Relaxed structures: Pnma Ni3B(011) on P63/mmc Ru(10-11)

2 cells of Ni3B(011) on 6 of Ru(10-11), with [100] along [2-1-1-3]; the film is strained by +1.3% and −3.5% in the plane and +1.6% along its normal. The learned potential PET-MAD placed the film on the substrate, for up to three pairs of terminations. DFT then relaxed up to 6 Å on each side of the interface, with the rest of the substrate held and the rest of the film rigid, and the same atoms of each slab alone.

The interface (32 B, 96 Ni and 72 Ru atoms), relaxed in r2SCAN+rVV10:
200
Lattice="1.3496 4.8653 0 -14.8454 4.8653 0 0 0 40.32" pbc="T T F"
Ru -13.497 4.692 7.415
Ru -10.798 4.692 7.415
Ru -8.099 4.692 7.415
Ru -5.4 4.692 7.415
Ru -2.7 4.692 7.415
Ru -0.001 4.692 7.415
Ru -6.748 2.472 7.7
Ru -4.049 2.472 7.7
Ru -1.35 2.472 7.7
Ru -13.496 7.337 7.7
Ru -10.797 7.337 7.7
Ru -8.098 7.337 7.7
Ru -2.701 0.918 9.372
Ru -0.002 0.918 9.372
Ru -12.148 5.783 9.372
Ru -9.449 5.783 9.372
Ru -6.75 5.783 9.372
Ru -4.051 5.783 9.372
Ru -10.797 3.544 9.676
Ru -8.098 3.544 9.676
Ru -5.399 3.544 9.676
Ru -2.7 3.544 9.676
Ru 0 3.544 9.676
Ru -12.147 8.409 9.676
Ru -4.049 2.057 11.425
Ru -1.35 2.057 11.425
Ru -13.496 6.922 11.425
Ru -10.797 6.922 11.425
Ru -8.098 6.922 11.425
Ru -5.399 6.922 11.425
Ru -12.147 4.677 11.762
Ru -9.448 4.677 11.762
Ru -6.748 4.677 11.762
Ru -4.049 4.677 11.762
Ru -1.35 4.677 11.762
Ru -13.496 9.542 11.762
Ru -9.455 8.021 13.449
Ru -8.087 3.172 13.458
Ru -5.395 3.19 13.47
Ru -2.695 3.206 13.467
Ru 0.006 3.19 13.463
Ru -12.145 8.038 13.455
Ru -1.345 0.949 13.784
Ru -13.485 5.788 13.789
Ru -10.804 5.774 13.788
Ru -8.088 5.789 13.797
Ru -5.394 5.806 13.805
Ru -2.701 5.828 13.795
Ru -12.16 4.283 15.543
Ru -9.462 4.264 15.486
Ru -4.035 4.373 15.516
Ru -1.337 4.37 15.483
Ru -13.493 9.206 15.489
Ru -6.739 4.316 15.55
Ru -12.154 6.889 15.848
Ru -9.464 6.893 15.842
Ru -0.006 2.05 15.885
Ru -5.392 2.106 15.913
Ru -2.672 2.097 15.864
Ru -6.738 6.929 15.867
Ru -8.157 5.344 17.428
Ru -10.781 5.3 17.478
Ru -13.442 5.377 17.588
Ru -5.419 5.429 17.588
Ru -2.677 5.493 17.581
Ru -1.33 0.575 17.695
Ru -1.328 3.26 17.72
Ru -13.476 8.072 17.734
Ru -3.977 3.298 17.851
Ru -10.821 7.861 17.923
Ru -8.094 7.936 17.869
Ru -6.75 3.169 17.977
B -3.716 4.957 19.493
Ni -7.272 5.936 19.513
Ni -11.75 4.676 19.63
Ni -4.462 1.956 19.669
Ni -2.063 2.187 19.735
Ni 0.051 3.397 19.675
Ni -9.393 4.815 19.685
Ni -12.821 6.781 19.704
B -8.374 3.008 19.801
Ni -5.497 4.237 19.823
B -1.037 0.479 19.928
Ni -1.739 4.874 20.078
B -11.18 7.772 20.085
Ni -12.687 9.284 20.122
Ni -9.142 7.431 20.167
Ni -5.278 6.784 20.337
Ni -0.03 1.632 21.145
Ni -3.522 3.651 21.109
Ni -7.491 4.149 21.133
Ni -10.921 6.157 21.201
B -1.402 3.248 21.375
B -12.891 5.595 21.387
B -8.809 5.747 21.378
B -5.407 3.072 21.484
Ni 0.207 4.352 21.804
Ni -3.321 6.072 21.84
Ni -7.229 6.82 21.771
Ni -10.745 8.655 21.823
Ni -2.308 1.63 22.123
Ni -9.734 4.125 22.122
Ni -12.846 7.499 22.128
Ni -5.45 5.009 22.206
Ni -6.617 2.8 23.022
Ni -2.128 4.24 23.007
Ni -14.009 5.233 23.017
Ni -9.537 6.724 23.029
Ni -0.351 2.563 23.373
Ni -4.248 3.083 23.382
Ni -7.779 5.017 23.379
Ni -11.664 5.566 23.403
B -3.436 1.259 23.698
B -10.859 3.729 23.708
B -6.176 6.078 23.745
B -13.587 8.505 23.725
Ni -0.093 5.155 24.062
Ni -3.998 5.707 24.085
Ni -7.515 7.599 24.057
Ni -11.418 8.143 24.067
Ni -2.303 2.511 24.771
Ni -5.824 4.373 24.765
Ni -9.726 4.943 24.771
Ni -13.246 6.806 24.765
B -0.307 1.507 25.113
B -7.73 3.94 25.113
B -3.663 4.021 25.093
B -11.085 6.454 25.093
Ni -2.053 5.083 25.448
Ni -5.578 6.972 25.439
Ni -9.476 7.516 25.448
Ni -13.001 9.405 25.439
Ni -4.562 2.416 25.812
Ni -0.24 3.369 25.825
Ni -11.984 4.848 25.812
Ni -7.663 5.801 25.825
Ni -1.45 1.124 26.681
Ni -8.872 3.557 26.681
Ni -4.421 5.038 26.67
Ni -11.844 7.47 26.67
Ni -2.609 3.321 27.047
Ni -10.032 5.754 27.047
Ni -6.506 3.867 27.056
Ni -13.929 6.3 27.056
B -5.702 2.034 27.381
B -1.001 4.386 27.403
B -13.124 4.466 27.381
B -8.424 6.818 27.403
Ni -2.36 5.898 27.725
Ni -6.26 6.468 27.73
Ni -9.782 8.331 27.725
Ni -13.682 8.901 27.73
Ni -0.667 2.689 28.427
Ni -4.566 3.257 28.429
Ni -8.089 5.122 28.427
Ni -11.989 5.689 28.429
B -2.567 2.257 28.782
B -9.99 4.69 28.782
B -5.915 4.766 28.757
B -13.338 7.199 28.757
Ni -0.422 5.281 29.102
Ni -4.31 5.848 29.11
Ni -7.845 7.714 29.102
Ni -11.733 8.28 29.11
Ni -6.838 3.177 29.466
Ni -2.531 4.127 29.493
Ni -14.261 5.609 29.466
Ni -9.954 6.56 29.493
Ni -3.71 1.872 30.325
Ni 0.762 3.369 30.307
Ni -11.133 4.304 30.325
Ni -6.66 5.801 30.307
Ni -1.332 2.196 30.689
Ni -4.862 4.072 30.67
Ni -8.755 4.629 30.689
Ni -12.284 6.505 30.67
B -0.525 0.377 31.099
B -7.947 2.81 31.099
B -3.259 5.139 31.145
B -10.682 7.572 31.145
Ni -4.627 6.747 31.346
Ni -12.05 9.18 31.346
Ni -1.133 4.754 31.365
Ni -8.555 7.186 31.365
Ni -2.904 3.41 32.198
Ni -6.783 4.046 32.188
Ni -10.327 5.843 32.198
Ni -14.206 6.479 32.188
B -0.827 3.099 32.411
B -8.25 5.532 32.411
B -4.915 3.066 32.468
B -12.337 5.498 32.468
Ni -4.006 1.315 32.716
Ni -11.429 3.748 32.716
Ni 0.829 4.07 32.714
Ni -6.594 6.502 32.714
Ni -1.621 1.418 32.934
Ni -9.043 3.85 32.934
Ni -4.663 4.941 32.881
Ni -12.086 7.373 32.881

The strained slab of Pnma Ni3B(011) alone (32 B and 96 Ni atoms), relaxed in r2SCAN+rVV10:
128
Lattice="1.3496 4.8653 0 -14.8454 4.8653 0 0 0 26.88" pbc="T T F"
Ni -4.438 2.109 6.746
Ni -11.861 4.542 6.747
Ni -0.038 3.434 6.782
Ni -7.461 5.867 6.782
Ni -2.058 2.203 6.964
Ni -5.539 4.314 6.955
Ni -9.481 4.636 6.965
Ni -12.961 6.747 6.956
B -1.142 0.449 7.21
B -8.565 2.882 7.21
B -3.881 5.28 7.269
B -11.304 7.713 7.269
Ni -1.801 4.973 7.485
Ni -5.349 6.761 7.497
Ni -9.224 7.406 7.484
Ni -12.772 9.194 7.497
Ni -0.07 1.635 8.327
Ni -3.564 3.626 8.316
Ni -7.492 4.068 8.327
Ni -10.987 6.059 8.316
B -1.428 3.237 8.519
B -8.851 5.67 8.519
B -5.513 3.135 8.554
B -12.935 5.568 8.554
Ni 0.175 4.296 9.007
Ni -3.351 6.186 8.989
Ni -7.247 6.729 9.007
Ni -10.774 8.618 8.989
Ni -2.318 1.628 9.351
Ni -9.741 4.061 9.351
Ni -5.44 5.008 9.369
Ni -12.862 7.44 9.369
Ni -6.604 2.762 10.204
Ni -2.142 4.242 10.181
Ni -14.027 5.194 10.204
Ni -9.565 6.675 10.181
Ni -0.362 2.525 10.576
Ni -4.249 3.088 10.585
Ni -7.785 4.957 10.576
Ni -11.671 5.521 10.585
B -3.451 1.249 10.908
B -10.873 3.682 10.908
B -6.182 6.039 10.932
B -13.604 8.471 10.933
Ni -4.003 5.677 11.249
Ni -11.426 8.109 11.249
Ni -0.104 5.121 11.251
Ni -7.527 7.553 11.251
Ni -2.314 2.477 11.961
Ni -5.834 4.339 11.955
Ni -9.736 4.909 11.961
Ni -13.257 6.772 11.955
B -0.317 1.473 12.304
B -7.74 3.906 12.304
B -3.673 3.987 12.284
B -11.096 6.42 12.284
Ni -2.063 5.049 12.639
Ni -5.588 6.938 12.63
Ni -9.486 7.481 12.639
Ni -13.011 9.371 12.63
Ni -4.572 2.382 13.002
Ni -0.25 3.335 13.015
Ni -11.995 4.814 13.002
Ni -7.673 5.767 13.015
Ni -1.46 1.09 13.871
Ni -8.883 3.523 13.871
Ni -4.431 5.004 13.86
Ni -11.854 7.436 13.86
Ni -2.62 3.288 14.238
Ni -6.516 3.833 14.247
Ni -10.042 5.72 14.238
Ni -13.939 6.266 14.247
B -5.712 2 14.571
B -13.134 4.432 14.571
B -1.011 4.352 14.593
B -8.434 6.784 14.593
Ni -2.37 5.864 14.915
Ni -6.27 6.434 14.92
Ni -9.793 8.297 14.915
Ni -13.693 8.867 14.92
Ni -0.677 2.655 15.618
Ni -4.576 3.223 15.62
Ni -8.1 5.088 15.618
Ni -11.999 5.655 15.62
B -5.925 4.732 15.947
B -13.348 7.165 15.947
B -2.578 2.223 15.972
B -10 4.656 15.972
Ni -0.433 5.247 16.292
Ni -4.321 5.814 16.3
Ni -7.855 7.68 16.292
Ni -11.743 8.246 16.3
Ni -6.849 3.143 16.656
Ni -2.542 4.093 16.683
Ni -14.271 5.575 16.656
Ni -9.964 6.526 16.683
Ni -3.72 1.837 17.515
Ni 0.752 3.335 17.497
Ni -11.143 4.27 17.515
Ni -6.671 5.768 17.497
Ni -1.343 2.162 17.879
Ni -4.872 4.038 17.86
Ni -8.765 4.595 17.879
Ni -12.295 6.471 17.86
B -0.535 0.343 18.289
B -7.958 2.776 18.289
B -3.27 5.105 18.335
B -10.692 7.538 18.335
Ni -4.637 6.713 18.537
Ni -12.06 9.146 18.537
Ni -1.143 4.72 18.556
Ni -8.566 7.152 18.556
Ni -2.914 3.376 19.388
Ni -6.793 4.012 19.378
Ni -10.337 5.809 19.388
Ni -14.216 6.445 19.378
B -0.837 3.065 19.602
B -8.26 5.498 19.602
B -4.925 3.032 19.658
B -12.348 5.465 19.658
Ni 0.818 4.036 19.905
Ni -2.667 6.146 19.906
Ni -6.604 6.468 19.905
Ni -10.089 8.579 19.906
Ni -1.631 1.384 20.124
Ni -9.053 3.816 20.124
Ni -4.673 4.907 20.072
Ni -12.096 7.339 20.072

The interface (32 B, 96 Ni and 72 Ru atoms), relaxed in r2SCAN+rVV10:
200
Lattice="1.3496 4.8653 0 -14.8454 4.8653 0 0 0 40.32" pbc="T T F"
Ru -13.497 4.692 7.18
Ru -10.798 4.692 7.18
Ru -8.099 4.692 7.18
Ru -5.4 4.692 7.18
Ru -2.7 4.692 7.18
Ru -0.001 4.692 7.18
Ru -6.748 2.472 7.464
Ru -4.049 2.472 7.464
Ru -1.35 2.472 7.464
Ru -13.496 7.337 7.464
Ru -10.797 7.337 7.464
Ru -8.098 7.337 7.464
Ru -2.701 0.918 9.136
Ru -0.002 0.918 9.136
Ru -12.148 5.783 9.136
Ru -9.449 5.783 9.136
Ru -6.75 5.783 9.136
Ru -4.051 5.783 9.136
Ru -10.797 3.544 9.44
Ru -8.098 3.544 9.44
Ru -5.399 3.544 9.44
Ru -2.7 3.544 9.44
Ru 0 3.544 9.44
Ru -12.147 8.409 9.44
Ru -4.049 2.057 11.189
Ru -1.35 2.057 11.189
Ru -13.496 6.922 11.189
Ru -10.797 6.922 11.189
Ru -8.098 6.922 11.189
Ru -5.399 6.922 11.189
Ru -12.147 4.677 11.526
Ru -9.448 4.677 11.526
Ru -6.748 4.677 11.526
Ru -4.049 4.677 11.526
Ru -1.35 4.677 11.526
Ru -13.496 9.542 11.526
Ru -8.096 3.189 13.206
Ru -5.383 3.181 13.233
Ru -2.707 3.183 13.245
Ru -0.003 3.18 13.226
Ru -12.144 8.056 13.23
Ru -9.448 8.056 13.214
Ru -10.797 5.812 13.545
Ru -8.097 5.8 13.544
Ru -1.36 0.93 13.569
Ru -13.496 5.804 13.56
Ru -5.372 5.805 13.56
Ru -2.71 5.798 13.576
Ru -6.733 4.32 15.234
Ru -9.448 4.344 15.262
Ru -1.355 4.319 15.279
Ru -12.142 4.366 15.276
Ru -13.492 9.174 15.257
Ru -4.038 4.302 15.373
Ru -0.001 2.038 15.591
Ru -6.727 6.924 15.561
Ru -9.468 6.972 15.594
Ru -5.384 2.063 15.661
Ru -2.697 2.059 15.674
Ru -12.14 6.953 15.659
Ru -8.08 5.479 17.223
Ru -1.304 0.519 17.33
Ru -13.518 5.386 17.311
Ru -5.431 5.405 17.286
Ru -2.707 5.424 17.443
Ru -10.792 5.476 17.359
Ru -9.383 3.192 17.509
Ru -1.322 3.143 17.573
Ru -6.848 3.227 17.553
Ru -13.541 7.993 17.597
Ru -10.704 8.096 17.639
Ru -4.06 3.179 17.77
B -0.138 1.821 18.788
B -7.926 4.6 19.125
Ni -4.452 6.676 19.145
Ni -2.434 1.55 19.237
Ni -9.188 6.566 19.238
B -11.259 6.874 19.241
B -3.953 4.768 19.288
Ni -12.278 8.877 19.386
Ni -9.917 4.312 19.495
Ni -2.119 3.964 19.637
Ni -5.897 4.296 19.646
Ni -13.171 6.539 19.727
Ni -7.875 2.894 20.217
Ni -0.432 0.529 20.317
Ni -10.389 8.19 20.598
Ni -0.148 3.07 20.734
Ni -2.922 5.93 20.666
B -0.931 4.981 20.845
B -5.689 2.612 20.913
Ni -7.716 5.491 20.928
B -8.387 7.394 20.863
B -12.974 4.958 20.99
Ni -11.228 5.918 21.019
Ni -4.016 3.626 21.06
Ni -5.289 5.838 21.443
Ni -2.201 1.99 21.583
Ni -12.685 8.225 21.588
Ni -9.629 4.272 21.775
Ni -6.513 3.642 22.322
Ni -13.917 6.065 22.324
Ni -2.1 4.558 22.415
Ni -9.513 6.966 22.455
Ni 0.258 4.804 22.674
Ni -7.134 7.215 22.694
Ni -4.662 1.964 22.785
Ni -12.058 4.353 22.766
B -3.023 2.969 23.116
B -6.309 5.451 23.084
B -13.79 7.891 23.131
B -10.46 5.393 23.162
Ni -0.832 2.616 23.402
Ni -4.376 4.492 23.371
Ni -11.797 6.892 23.395
Ni -8.226 5.061 23.456
Ni -2.662 1.255 24.116
Ni -5.232 6.702 24.15
Ni -12.651 9.137 24.134
Ni -10.077 3.679 24.155
B -0.509 0.905 24.455
B -7.931 3.337 24.455
B -3.226 5.688 24.475
B -10.649 8.121 24.475
Ni -2.424 3.855 24.801
Ni -6.322 4.399 24.81
Ni -9.846 6.288 24.801
Ni -13.744 6.832 24.81
Ni -4.509 2.684 25.186
Ni -0.058 4.164 25.173
Ni -11.931 5.117 25.186
Ni -7.48 6.597 25.173
Ni -1.267 1.921 26.032
Ni -8.69 4.354 26.032
Ni -4.369 5.305 26.042
Ni -11.791 7.738 26.042
Ni -6.878 2.637 26.409
Ni -14.3 5.07 26.409
Ni -2.002 5.616 26.418
Ni -9.425 8.049 26.418
B -1.198 3.782 26.742
B -8.62 6.215 26.742
B -5.27 3.702 26.765
B -12.692 6.134 26.765
Ni -3.106 3.352 27.091
Ni -6.628 5.214 27.086
Ni -10.528 5.784 27.091
Ni -14.051 7.647 27.086
Ni -4.93 1.997 27.795
Ni -12.353 4.43 27.795
Ni -0.06 5 27.801
Ni -7.483 7.433 27.801
B -2.76 1.648 28.119
B -10.183 4.081 28.119
B -5.486 6.435 28.146
B -12.909 8.868 28.146
Ni -1.157 2.726 28.473
Ni -4.689 4.599 28.463
Ni -8.58 5.159 28.473
Ni -12.111 7.032 28.463
Ni -2.324 4.918 28.831
Ni -9.746 7.35 28.831
Ni -6.789 3.437 28.853
Ni -14.211 5.87 28.853
Ni -3.517 2.678 29.677
Ni 0.79 3.633 29.697
Ni -10.94 5.11 29.677
Ni -6.633 6.065 29.697
Ni -1.714 0.966 30.049
Ni -9.137 3.398 30.049
Ni -4.251 6.37 30.067
Ni -11.674 8.803 30.067
B -3.44 4.549 30.434
B -10.863 6.982 30.434
B -0.103 2.026 30.472
B -7.525 4.459 30.472
Ni -1.475 3.579 30.714
Ni -5.387 4.097 30.72
Ni -8.898 6.012 30.714
Ni -12.81 6.529 30.72
Ni -7.196 2.729 31.524
Ni -14.618 5.161 31.524
Ni -2.306 5.795 31.552
Ni -9.729 8.227 31.552
B -5.064 2.385 31.782
B -12.486 4.817 31.782
B -0.349 4.817 31.796
B -7.771 7.25 31.796
Ni 0.498 2.997 32.124
Ni -3.437 3.432 32.114
Ni -6.925 5.43 32.124
Ni -10.86 5.864 32.114
Ni -1.544 1.82 32.358
Ni -8.966 4.253 32.358
Ni -4.559 5.606 32.395
Ni -11.981 8.039 32.395
Ni -5.674 3.606 33.132
Ni -13.097 6.038 33.132
Ni -1.439 4.128 33.164
Ni -8.862 6.561 33.164

The strained slab of Pnma Ni3B(011) alone (32 B and 96 Ni atoms), relaxed in r2SCAN+rVV10:
128
Lattice="1.3496 4.8653 0 -14.8454 4.8653 0 0 0 28" pbc="T T F"
Ni -2.377 1.133 6.986
Ni -9.798 3.565 6.986
Ni -4.93 6.494 7.006
Ni -12.353 8.929 7.006
B -0.832 2.13 7.443
B -8.254 4.562 7.443
B -4.136 4.775 7.393
B -11.562 7.21 7.394
Ni -2.127 3.694 7.549
Ni -9.548 6.126 7.549
Ni -6.034 4.256 7.572
Ni -13.458 6.689 7.572
Ni -0.41 0.453 8.319
Ni -7.832 2.885 8.319
Ni -2.94 5.92 8.328
Ni -10.362 8.353 8.328
B -5.723 2.572 8.626
B -1.021 4.921 8.633
B -13.146 5.005 8.626
B -8.443 7.353 8.633
Ni -0.137 3.135 8.903
Ni -4.058 3.568 8.904
Ni -7.559 5.567 8.903
Ni -11.48 6 8.902
Ni -2.231 1.936 9.349
Ni -9.653 4.369 9.349
Ni -5.203 5.779 9.336
Ni -12.625 8.211 9.335
Ni -6.439 3.58 10.215
Ni -2.124 4.557 10.23
Ni -13.862 6.013 10.215
Ni -9.547 6.99 10.23
Ni -4.629 1.894 10.584
Ni -12.052 4.327 10.584
Ni 0.243 4.842 10.593
Ni -7.18 7.275 10.593
B -3.004 2.94 10.93
B -10.426 5.372 10.929
B -6.352 5.453 10.907
B -13.774 7.886 10.906
Ni -0.84 2.591 11.234
Ni -4.367 4.447 11.236
Ni -8.263 5.024 11.234
Ni -11.79 6.88 11.235
Ni -2.675 1.249 11.963
Ni -10.098 3.681 11.963
Ni -5.229 6.674 11.97
Ni -12.651 9.107 11.97
B -0.514 0.895 12.284
B -7.937 3.327 12.284
B -3.232 5.679 12.304
B -10.654 8.111 12.304
Ni -2.429 3.845 12.63
Ni -6.327 4.389 12.639
Ni -9.852 6.278 12.63
Ni -13.75 6.822 12.639
Ni -4.514 2.675 13.016
Ni -0.063 4.155 13.002
Ni -11.937 5.107 13.016
Ni -7.486 6.587 13.002
Ni -1.273 1.911 13.861
Ni -8.695 4.344 13.861
Ni -4.374 5.295 13.872
Ni -11.797 7.728 13.872
Ni -6.883 2.628 14.238
Ni -14.306 5.06 14.238
Ni -2.008 5.606 14.247
Ni -9.431 8.039 14.247
B -5.275 3.692 14.594
B -1.204 3.772 14.571
B -12.698 6.124 14.594
B -8.626 6.205 14.571
Ni -3.111 3.342 14.921
Ni -6.634 5.204 14.915
Ni -10.534 5.774 14.921
Ni -14.057 7.637 14.915
Ni -4.936 1.988 15.624
Ni -12.358 4.42 15.624
Ni -0.066 4.99 15.63
Ni -7.488 7.423 15.63
B -2.766 1.639 15.948
B -10.189 4.071 15.948
B -5.492 6.426 15.975
B -12.914 8.858 15.975
Ni -1.163 2.717 16.302
Ni -4.694 4.589 16.293
Ni -8.586 5.149 16.302
Ni -12.117 7.022 16.293
Ni -6.794 3.428 16.682
Ni -2.329 4.908 16.66
Ni -14.217 5.86 16.682
Ni -9.752 7.34 16.66
Ni -3.523 2.668 17.506
Ni 0.784 3.623 17.526
Ni -10.945 5.101 17.506
Ni -6.639 6.056 17.526
Ni -1.72 0.956 17.878
Ni -9.143 3.389 17.878
Ni -4.256 6.361 17.896
Ni -11.679 8.793 17.896
B -0.109 2.016 18.302
B -7.531 4.449 18.302
B -3.446 4.54 18.263
B -10.868 6.972 18.263
Ni -1.481 3.569 18.543
Ni -5.393 4.087 18.549
Ni -8.904 6.002 18.543
Ni -12.816 6.52 18.549
Ni -7.201 2.719 19.354
Ni -14.624 5.151 19.354
Ni -2.312 5.785 19.381
Ni -9.735 8.217 19.381
B -5.069 2.375 19.611
B -12.492 4.807 19.611
B -0.354 4.807 19.626
B -7.777 7.24 19.626
Ni -3.442 3.422 19.943
Ni -10.865 5.855 19.943
Ni 0.492 2.987 19.953
Ni -6.93 5.42 19.953
Ni -1.549 1.81 20.187
Ni -8.972 4.243 20.187
Ni -4.564 5.596 20.224
Ni -11.987 8.029 20.224
Ni -5.68 3.596 20.962
Ni -1.445 4.119 20.993
Ni -13.102 6.028 20.962
Ni -8.867 6.551 20.993

The interface (32 B, 96 Ni and 72 Ru atoms), relaxed in r2SCAN+rVV10:
200
Lattice="1.3496 4.8653 0 -14.8454 4.8653 0 0 0 40.32" pbc="T T F"
Ru -13.497 4.692 6.949
Ru -10.798 4.692 6.949
Ru -8.099 4.692 6.949
Ru -5.4 4.692 6.949
Ru -2.7 4.692 6.949
Ru -0.001 4.692 6.949
Ru -6.748 2.472 7.233
Ru -4.049 2.472 7.233
Ru -1.35 2.472 7.233
Ru -13.496 7.337 7.233
Ru -10.797 7.337 7.233
Ru -8.098 7.337 7.233
Ru -2.701 0.918 8.905
Ru -0.002 0.918 8.905
Ru -12.148 5.783 8.905
Ru -9.449 5.783 8.905
Ru -6.75 5.783 8.905
Ru -4.051 5.783 8.905
Ru -10.797 3.544 9.209
Ru -8.098 3.544 9.209
Ru -5.399 3.544 9.209
Ru -2.7 3.544 9.209
Ru 0 3.544 9.209
Ru -12.147 8.409 9.209
Ru -4.049 2.057 10.959
Ru -1.35 2.057 10.959
Ru -13.496 6.922 10.959
Ru -10.797 6.922 10.959
Ru -8.098 6.922 10.959
Ru -5.399 6.922 10.959
Ru -12.147 4.677 11.295
Ru -9.448 4.677 11.295
Ru -6.748 4.677 11.295
Ru -4.049 4.677 11.295
Ru -1.35 4.677 11.295
Ru -13.496 9.542 11.295
Ru -8.101 3.172 12.996
Ru -5.389 3.187 12.986
Ru -2.684 3.196 13.001
Ru -0.001 3.19 12.999
Ru -9.445 8.047 12.998
Ru -12.147 8.053 12.992
Ru -1.355 0.942 13.336
Ru -13.504 5.807 13.319
Ru -10.791 5.793 13.329
Ru -8.102 5.79 13.324
Ru -5.392 5.8 13.329
Ru -2.674 5.812 13.332
Ru -12.14 4.318 15.017
Ru -6.766 4.314 15.046
Ru -4.002 4.329 15.028
Ru -13.5 9.21 15.043
Ru -9.461 4.309 15.072
Ru -1.335 4.343 15.097
Ru -5.356 2.085 15.35
Ru -2.666 2.078 15.413
Ru 0.003 2.082 15.409
Ru -12.171 6.912 15.377
Ru -9.432 6.887 15.416
Ru -6.767 6.929 15.388
Ru -5.36 5.45 16.954
Ru -8.111 5.34 17.116
Ru -13.494 5.431 17.106
Ru -10.811 5.404 17.149
Ru -2.705 5.49 17.108
Ru -1.351 0.62 17.202
Ru -10.822 8 17.228
Ru -6.671 3.179 17.338
Ru -13.544 8.089 17.287
Ru -4.018 3.233 17.378
Ru -9.442 3.095 17.455
Ru -1.376 3.279 17.509
Ni -5.387 1.773 18.945
Ni -6.585 6.324 18.899
Ni 0.075 1.795 19.035
Ni -12.302 6.926 18.953
Ni -2.8 1.817 19.138
Ni -12.333 4.338 19.168
Ni -5.263 4.426 19.151
B -0.79 4.755 19.199
Ni -9.859 6.948 19.268
Ni -2.781 4.394 19.432
Ni -7.619 3.829 19.5
Ni -10.062 4.527 19.462
Ni 1.15 4.223 19.583
B -8.003 7.52 19.599
B -13.554 5.5 20.019
Ni -0.882 3.197 20.592
B -6.268 5.11 20.723
Ni -8.199 5.8 20.697
B -6.37 6.987 20.743
B -13.472 7.437 20.732
Ni -4.528 3.141 20.801
Ni -11.857 5.903 20.927
Ni -1.907 0.719 21.137
B -2.675 2.564 21.057
Ni -4.521 5.979 21.218
B -10.002 5.178 21.311
Ni -11.895 8.573 21.272
Ni -9.287 3.286 21.47
Ni -14.383 5.993 21.721
Ni -6.844 3.538 21.81
Ni -2.655 4.413 21.868
Ni -10.017 7.06 21.856
Ni 0.682 3.674 22.436
Ni -6.69 6.145 22.591
Ni -3.745 2.104 22.704
Ni -11.213 4.633 22.767
Ni -1.382 2.458 22.948
Ni -4.912 4.33 22.994
Ni -8.791 5 23.006
Ni -12.388 6.866 23.024
B -0.588 0.63 23.344
B -8.039 3.146 23.382
B -3.361 5.439 23.411
B -10.809 7.905 23.437
Ni -6.011 2.086 23.647
Ni -13.488 4.556 23.624
Ni -1.118 5.062 23.622
Ni -8.561 7.54 23.72
Ni -2.974 3.753 24.389
Ni -6.876 4.323 24.395
Ni -10.396 6.186 24.389
Ni -14.299 6.756 24.395
B -4.88 3.32 24.737
B -0.813 3.401 24.717
B -12.302 5.752 24.737
B -8.235 5.834 24.717
Ni -4.077 1.487 25.063
Ni -11.5 3.919 25.063
Ni 0.797 4.463 25.072
Ni -6.626 6.895 25.072
Ni -1.711 1.796 25.435
Ni -9.134 4.228 25.435
Ni -4.813 5.181 25.448
Ni -12.236 7.614 25.448
Ni -6.022 2.937 26.304
Ni -1.571 4.418 26.294
Ni -13.445 5.369 26.304
Ni -8.994 6.85 26.294
Ni 0.241 2.701 26.671
Ni -3.656 3.247 26.68
Ni -7.182 5.134 26.671
Ni -11.079 5.68 26.68
B -2.852 1.413 27.004
B -10.274 3.846 27.004
B -5.574 6.198 27.026
B -12.996 8.631 27.026
Ni -0.859 0.413 27.348
Ni -8.282 2.845 27.348
Ni -3.41 5.848 27.353
Ni -10.832 8.281 27.353
Ni -1.712 2.644 28.056
Ni -5.243 4.498 28.053
Ni -9.134 5.077 28.056
Ni -12.666 6.93 28.053
B 0.274 1.644 28.409
B -7.149 4.076 28.409
B -3.077 4.153 28.393
B -10.5 6.586 28.393
Ni -6.338 2.236 28.708
Ni -13.761 4.668 28.708
Ni -1.461 5.221 28.74
Ni -8.884 7.654 28.74
Ni -3.978 2.544 29.068
Ni 0.342 3.51 29.128
Ni -11.4 4.977 29.068
Ni -7.08 5.943 29.128
Ni -0.872 1.28 29.962
Ni -8.295 3.713 29.962
Ni -3.86 5.17 29.959
Ni -11.283 7.602 29.959
Ni -2.046 3.468 30.311
Ni -5.927 3.955 30.349
Ni -9.469 5.901 30.311
Ni -13.35 6.388 30.349
B -5.063 2.173 30.676
B -0.416 4.525 30.733
B -12.486 4.605 30.676
B -7.839 6.958 30.733
Ni -3.135 1.257 30.966
Ni -10.558 3.689 30.966
Ni -5.659 6.697 31.014
Ni -13.082 9.129 31.014
Ni 0.018 2.828 31.732
Ni -7.405 5.261 31.732
Ni -4.067 3.435 31.873
B -5.344 4.972 31.869
Ni -11.49 5.867 31.873
B -12.766 7.405 31.869
B -1.924 2.433 32.033
B -9.347 4.865 32.033
Ni -1.146 0.627 32.336
Ni -8.568 3.06 32.336
Ni -3.727 5.903 32.344
Ni -11.15 8.336 32.344
Ni -1.86 4.308 32.568
Ni -9.283 6.741 32.568
Ni -3.051 1.774 33.39
Ni -10.473 4.206 33.39
